Relaxed surfaces of Ba2HfZrO6 (Fm-3m)

Miller indices refer to the conventional cell with roughly a = 8.4 Å. A slab's termination, or an adsorbate's site, needn't be the most stable one. Unless it was free, the lattice is the bulk crystal's, which may come from another functional.

A (100) slab (6 Ba, 3 Hf, 18 O and 3 Zr atoms), relaxed in r2SCAN with the first 10 atoms held:
30
Lattice="5.927 0 0 0 5.927 0 0 0 26.2853" pbc="T T F"
Zr 0 0 12.091
O 1.487 1.487 12.091
O 4.44 1.487 12.091
Hf 2.964 2.964 12.091
O 1.487 4.44 12.091
O 4.44 4.44 12.091
O 0 0 14.194
Ba 2.964 0 14.187
Ba 0 2.964 14.187
O 2.964 2.964 14.179
Hf 0 0 8.009
O 1.476 1.476 7.962
O 4.451 1.476 7.962
Zr 2.964 2.964 7.994
O 1.476 4.451 7.962
O 4.451 4.451 7.962
Ba 2.964 0 9.891
Ba 0 2.964 9.891
O 0 0 9.968
O 2.964 2.964 9.979
Hf 0 0 16.335
O 1.476 1.476 16.312
O 4.451 1.476 16.312
Zr 2.964 2.964 16.334
O 1.476 4.451 16.312
O 4.451 4.451 16.312
Ba 2.964 0 18.241
Ba 0 2.964 18.241
O 0 0 18.368
O 2.964 2.964 18.374

A (110) slab (8 Ba, 4 Hf, 24 O and 4 Zr atoms), relaxed in r2SCAN:
40
Lattice="5.927 0 0 0 8.382 0 0 0 27.665" pbc="T T F"
O 1.214 0 8.326
O 4.696 4.191 8.348
Ba 5.919 2.103 9.273
Ba 5.919 6.279 9.273
Zr 2.732 0 9.499
O 2.949 2.108 9.452
Hf 3.177 4.191 9.526
O 2.949 6.274 9.452
O 4.682 0 10.625
O 1.243 4.191 10.604
O 1.69 0 11.171
O 4.214 4.191 11.173
Hf 5.856 0 12.319
O 0.001 2.089 12.346
Zr 0.074 4.191 12.327
O 0.001 6.293 12.346
Ba 2.965 2.089 12.414
Ba 2.965 6.293 12.414
O 4.281 0 13.655
O 1.657 4.191 13.667
O 1.306 0 13.998
O 4.61 4.191 14.01
Zr 2.89 0 15.338
O 2.962 2.102 15.319
Ba 5.925 2.102 15.251
Hf 3.034 4.191 15.346
O 2.962 6.28 15.319
Ba 5.925 6.28 15.251
O 4.676 0 16.492
O 1.273 4.191 16.494
O 4.208 4.191 17.04
O 1.72 0 17.061
Hf 5.713 0 18.139
O 0.015 2.083 18.213
Zr 0.232 4.191 18.166
O 0.015 6.299 18.213
Ba 2.972 2.088 18.392
Ba 2.972 6.294 18.392
O 4.194 0 19.317
O 1.749 4.191 19.339

A (211) slab (12 Ba, 6 Hf, 36 O and 6 Zr atoms), relaxed in r2SCAN:
60
Lattice="5.927 0 0 0 14.5181 0 0 0 26.0722" pbc="T T F"
O 3.082 1.261 7.565
O 3.063 8.531 7.579
Ba 3.197 6.293 8.566
Ba 2.95 13.533 8.591
Zr 3.083 2.515 8.966
O 5.839 6.349 8.992
Hf 3.037 9.775 8.99
O 0.286 13.613 8.989
O 1.625 3.786 9.441
O 4.462 11.065 9.41
O 4.681 3.557 9.508
O 1.425 10.778 9.471
Hf 0.117 4.927 10.301
Zr 0.081 12.184 10.29
O 3.003 1.176 10.443
O 3.134 8.467 10.454
Ba 0.086 1.181 10.557
Ba 0.114 8.427 10.552
O 4.517 5.96 11.413
O 1.562 6.055 11.365
O 1.635 13.215 11.402
O 4.564 13.327 11.372
O 0.118 3.613 12.117
O 0.08 10.854 12.13
Hf 3.054 14.452 12.241
Ba 3.071 3.702 12.27
Zr 3.074 7.186 12.251
Ba 3.059 10.965 12.293
O 1.581 1.206 13.015
O 4.534 1.214 13.024
O 1.571 8.465 13.048
O 4.544 8.473 13.057
Zr 0.11 2.493 13.821
Ba 0.108 5.977 13.802
Hf 0.091 9.745 13.831
Ba 0.095 13.232 13.779
O 3.044 13.343 13.942
O 3.081 6.066 13.955
O 4.525 3.624 14.708
O 1.553 3.718 14.659
O 1.6 10.87 14.701
O 4.598 10.982 14.671
Ba 3.078 1.252 15.52
Ba 3.05 8.497 15.515
O 0.17 1.212 15.618
O 0.04 8.503 15.63
Hf 3.08 4.751 15.771
Zr 3.045 12.013 15.783
O 4.588 5.893 16.631
O 1.717 6.121 16.564
O 4.388 13.419 16.601
O 1.498 13.132 16.662
O 2.875 3.33 17.081
Zr 0.12 7.163 17.106
O 3.25 10.584 17.083
Hf 0.073 14.422 17.083
Ba 0.233 3.386 17.507
Ba 5.914 10.664 17.481
O 0.099 1.148 18.493
O 0.118 8.418 18.507

A (210) slab (12 Ba, 6 Hf, 36 O and 6 Zr atoms), relaxed in r2SCAN:
60
Lattice="8.382 0 0 -4.191 9.3714 0 0 0 27.0526" pbc="T T F"
Ba 2.031 6.776 8.107
O 0.168 1.936 8.186
O 2.33 4.033 8.361
O 6.207 3.674 8.713
Zr -0.052 3.681 8.908
O 3.937 8.21 8.899
O 0.262 8.574 8.976
Hf 4.199 3.872 9.074
Ba 1.999 0.622 9.372
O 0.189 5.695 9.62
Ba 6.416 0.868 9.69
O 4.176 5.455 10.133
O 4.019 2.517 10.422
Hf -0.008 7.516 10.643
Zr 4.218 7.529 10.73
O 0.046 3.06 10.776
O -2.069 7.538 10.769
O 2.104 7.402 10.905
O 0.032 0.118 11.466
Ba -2.036 4.765 11.781
Ba 2.024 4.757 11.776
O 0.029 9.277 11.808
O 6.289 1.963 12.408
Zr 4.182 1.82 12.532
Hf 0.009 1.867 12.577
O 2.086 1.92 12.615
O -0.065 6.406 12.595
O 4.283 6.697 12.761
O 4.223 3.822 13.35
Ba 2.064 8.415 13.529
Ba -2.064 8.454 13.524
O -0.032 3.675 13.702
O -0.092 0.8 14.292
O 2.105 5.577 14.437
O 4.256 1.091 14.457
Hf 4.182 5.63 14.476
Zr 0.009 5.677 14.521
O -2.098 5.534 14.645
O -0.029 7.592 15.244
Ba 2.167 2.74 15.276
Ba 6.227 2.732 15.271
O 4.159 7.379 15.587
O 2.087 0.095 16.148
O 4.145 4.437 16.277
O 2.069 9.331 16.284
Zr 4.164 9.34 16.323
Hf 0.008 9.352 16.409
O 0.172 4.98 16.631
O 0.015 2.042 16.92
O 4.002 1.802 17.433
Ba -2.225 6.629 17.363
Ba 2.192 6.875 17.681
Hf -0.008 3.625 17.978
Zr 4.243 3.816 18.144
O -0.262 8.294 18.076
O 4.445 8.659 18.153
O 6.366 3.823 18.34
O 1.861 3.464 18.692
Ba 2.16 0.721 18.946
O 4.023 5.561 18.867
